Relaxed structures: Pm-3m CoAl(110) on P4/nmm ThOTe(001)

3 cells of CoAl(110) on 2 of ThOTe(001), with [1-10] along [100]; the film is strained by +3.7% and −2.2% in the plane and +0.3% along its normal. The learned potential PET-MAD placed the film on the substrate, for up to three pairs of terminations. DFT then relaxed up to 6 Å on each side of the interface, with the rest of the substrate held and the rest of the film rigid, and the same atoms of each slab alone.

The interface (18 Al, 18 Co, 12 O, 12 Te and 12 Th atoms), relaxed in r2SCAN+rVV10:
72
Lattice="4.1307 0 0 0 8.2614 0 0 0 48" pbc="T T F"
Te 2.063 0 7.412
Te 2.063 4.131 7.412
Th 4.127 2.065 8.964
Th 4.127 6.196 8.964
O 0 -0.001 10.205
O 2.065 2.066 10.206
O 0 4.13 10.205
O 2.065 6.196 10.206
Th 2.063 0.001 11.473
Th 2.063 4.132 11.473
Te 0 2.065 12.941
Te 0 6.196 12.941
Te 2.065 0 15.069
Te 2.065 4.131 15.069
Th 0 2.065 16.557
Th 0 6.196 16.557
O 0 0 17.838
O 2.065 2.065 17.838
O 0 4.131 17.838
O 2.065 6.196 17.838
Th 2.065 0 19.119
Th 2.065 4.131 19.119
Te 0 2.065 20.607
Te 0 6.196 20.607
Te 2.065 0 22.735
Te 2.065 4.131 22.735
Th 0.011 2.065 24.202
Th 0.01 6.196 24.186
O 2.089 2.064 25.498
O 0.017 4.154 25.486
O 2.092 6.195 25.52
O 0.017 8.237 25.486
Th 2.085 4.143 26.757
Th 2.085 8.248 26.757
Te 0.012 2.064 28.194
Te 0.086 6.194 28.372
Al 2.373 0.671 30.62
Co 0.326 2.059 30.62
Al 2.373 3.445 30.62
Co 0.326 4.841 30.597
Co 0.325 7.537 30.597
Al 2.365 6.189 30.678
Al 0.306 0.677 32.582
Co 2.366 2.058 32.601
Al 0.306 3.44 32.582
Co 2.376 4.814 32.622
Al 0.309 6.189 32.595
Co 2.376 7.563 32.622
Al 2.378 0.685 34.599
Co 0.312 2.058 34.583
Al 2.378 3.431 34.599
Co 0.314 4.81 34.585
Al 2.38 6.189 34.608
Co 0.314 7.567 34.585
Al 0.314 0.681 36.593
Co 2.38 2.058 36.582
Al 0.314 3.435 36.593
Co 2.38 4.812 36.582
Al 0.314 6.189 36.593
Co 2.38 7.566 36.582
Co 0.314 2.057 38.547
Co 0.314 4.811 38.547
Co 0.314 7.565 38.547
Al 2.378 0.681 38.584
Al 2.378 3.435 38.584
Al 2.378 6.189 38.584
Co 2.38 2.057 40.483
Co 2.38 4.811 40.483
Co 2.38 7.564 40.483
Al 0.314 0.682 40.634
Al 0.314 3.435 40.634
Al 0.314 6.189 40.634

The strained slab of Pm-3m CoAl(110) alone (18 Al and 18 Co atoms), relaxed in r2SCAN+rVV10:
36
Lattice="4.1307 0 0 0 8.2614 0 0 0 24" pbc="T T F"
Al 2.41 0.678 6.933
Al 2.41 3.432 6.933
Al 2.41 6.186 6.933
Co 0.344 2.055 7.091
Co 0.344 4.809 7.091
Co 0.344 7.563 7.091
Al 0.344 0.678 8.998
Co 2.41 2.055 9.027
Al 0.344 3.432 8.998
Co 2.41 4.809 9.027
Al 0.344 6.186 8.998
Co 2.41 7.563 9.027
Al 2.41 0.678 10.995
Co 0.344 2.055 11.007
Al 2.41 3.432 10.995
Co 0.344 4.809 11.007
Al 2.41 6.186 10.995
Co 0.344 7.563 11.007
Al 0.344 0.678 13.001
Co 2.41 2.055 12.99
Al 0.344 3.432 13.001
Co 2.41 4.809 12.99
Al 0.344 6.186 13.001
Co 2.41 7.563 12.99
Al 2.409 0.678 14.992
Co 0.345 2.054 14.955
Al 2.409 3.432 14.992
Co 0.345 4.808 14.955
Al 2.409 6.186 14.992
Co 0.345 7.562 14.955
Co 2.41 2.054 16.891
Co 2.41 4.808 16.891
Co 2.41 7.562 16.891
Al 0.344 0.679 17.043
Al 0.344 3.433 17.043
Al 0.344 6.186 17.043
